Relaxed structures: P6/mmm TaB2(10-11) on Pm-3m LaZn(110)

6 cells of TaB2(10-11) on 4 of LaZn(110), with [1-210] along [1-12]; the film is strained by +1.5% and −1.0% in the plane and +0.2% along its normal. The learned potential PET-MAD placed the film on the substrate, for up to three pairs of terminations. DFT then relaxed up to 6 Å on each side of the interface, with the rest of the substrate held and the rest of the film rigid, and the same atoms of each slab alone.

The strained slab of P6/mmm TaB2(10-11) alone (72 B and 36 Ta atoms), relaxed in r2SCAN+rVV10:
108
Lattice="7.4728 5.2841 0 -7.4728 5.2841 0 0 0 24" pbc="T T F"
B 0.731 0.576 6.489
B 3.222 2.337 6.489
B -3.006 3.218 6.489
B 5.713 4.099 6.489
B -0.515 4.979 6.489
B 1.976 6.741 6.489
B 1.606 1.985 6.796
B 4.096 3.747 6.791
B -2.131 4.627 6.792
B 6.588 5.508 6.794
B 0.36 6.389 6.793
B 2.851 8.15 6.793
Ta -0.713 2.619 6.911
Ta 1.779 4.381 6.911
Ta -4.449 5.261 6.911
Ta 4.269 6.142 6.911
Ta -1.958 7.023 6.911
Ta 0.533 8.784 6.911
B -1.531 1.134 8.548
B 0.96 2.895 8.548
B -5.267 3.776 8.549
B 3.451 4.657 8.549
B -2.776 5.537 8.549
B -0.285 7.299 8.549
Ta -2.958 3.152 8.9
Ta -0.467 4.914 8.9
Ta -6.694 5.795 8.9
Ta 2.024 6.675 8.9
Ta -4.204 7.556 8.9
Ta -1.713 9.317 8.9
B -0.631 2.503 9.217
B 1.86 4.264 9.217
B -4.367 5.145 9.217
B 4.351 6.026 9.217
B -1.876 6.907 9.217
B 0.615 8.668 9.217
B -1.292 3.45 10.611
B 1.199 5.211 10.611
B -5.029 6.092 10.611
B 3.69 6.972 10.611
B -2.538 7.853 10.611
B -0.047 9.614 10.611
Ta -1.466 1.043 10.971
Ta 1.025 2.804 10.971
Ta -5.202 3.685 10.971
Ta 3.516 4.566 10.971
Ta -2.712 5.446 10.971
Ta -0.221 7.208 10.971
B -2.865 3.033 11.306
B -0.374 4.795 11.306
B -6.601 5.675 11.306
B 2.117 6.556 11.306
B -4.11 7.436 11.306
B -1.619 9.198 11.306
B 0.217 1.316 12.695
B 2.708 3.078 12.695
B -3.519 3.958 12.695
B 5.199 4.839 12.695
B -1.028 5.72 12.695
B 1.463 7.481 12.695
Ta -1.188 3.304 13.041
Ta 1.303 5.066 13.041
Ta -4.924 5.946 13.041
Ta 3.794 6.827 13.041
Ta -2.433 7.708 13.041
Ta 0.058 9.469 13.041
B 1.139 2.654 13.386
B 3.63 4.416 13.386
B -2.597 5.296 13.386
B 6.121 6.177 13.386
B -0.106 7.058 13.386
B 2.385 8.819 13.386
B -2.021 1.838 14.772
B 0.47 3.599 14.772
B -5.757 4.48 14.772
B 2.961 5.36 14.772
B -3.266 6.241 14.772
B -0.775 8.002 14.772
Ta 0.31 1.184 15.104
Ta 2.801 2.946 15.104
Ta -3.426 3.826 15.104
Ta 5.292 4.707 15.104
Ta -0.935 5.588 15.104
Ta 1.556 7.349 15.104
B -1.117 3.204 15.455
B 1.374 4.965 15.455
B -4.854 5.846 15.455
B 3.865 6.727 15.455
B -2.363 7.607 15.455
B 0.128 9.369 15.455
Ta -1.931 1.713 17.093
Ta 0.56 3.475 17.093
Ta -5.668 4.356 17.093
Ta 3.051 5.236 17.093
Ta -3.177 6.117 17.093
Ta -0.686 7.878 17.093
B 1.974 1.475 17.15
B 4.464 3.236 17.15
B -1.763 4.117 17.15
B 6.955 4.998 17.15
B 0.728 5.878 17.15
B 3.219 7.64 17.15
B 0.351 1.127 17.497
B 2.842 2.888 17.497
B -3.385 3.769 17.497
B 5.333 4.65 17.497
B -0.894 5.53 17.497
B 1.597 7.292 17.497
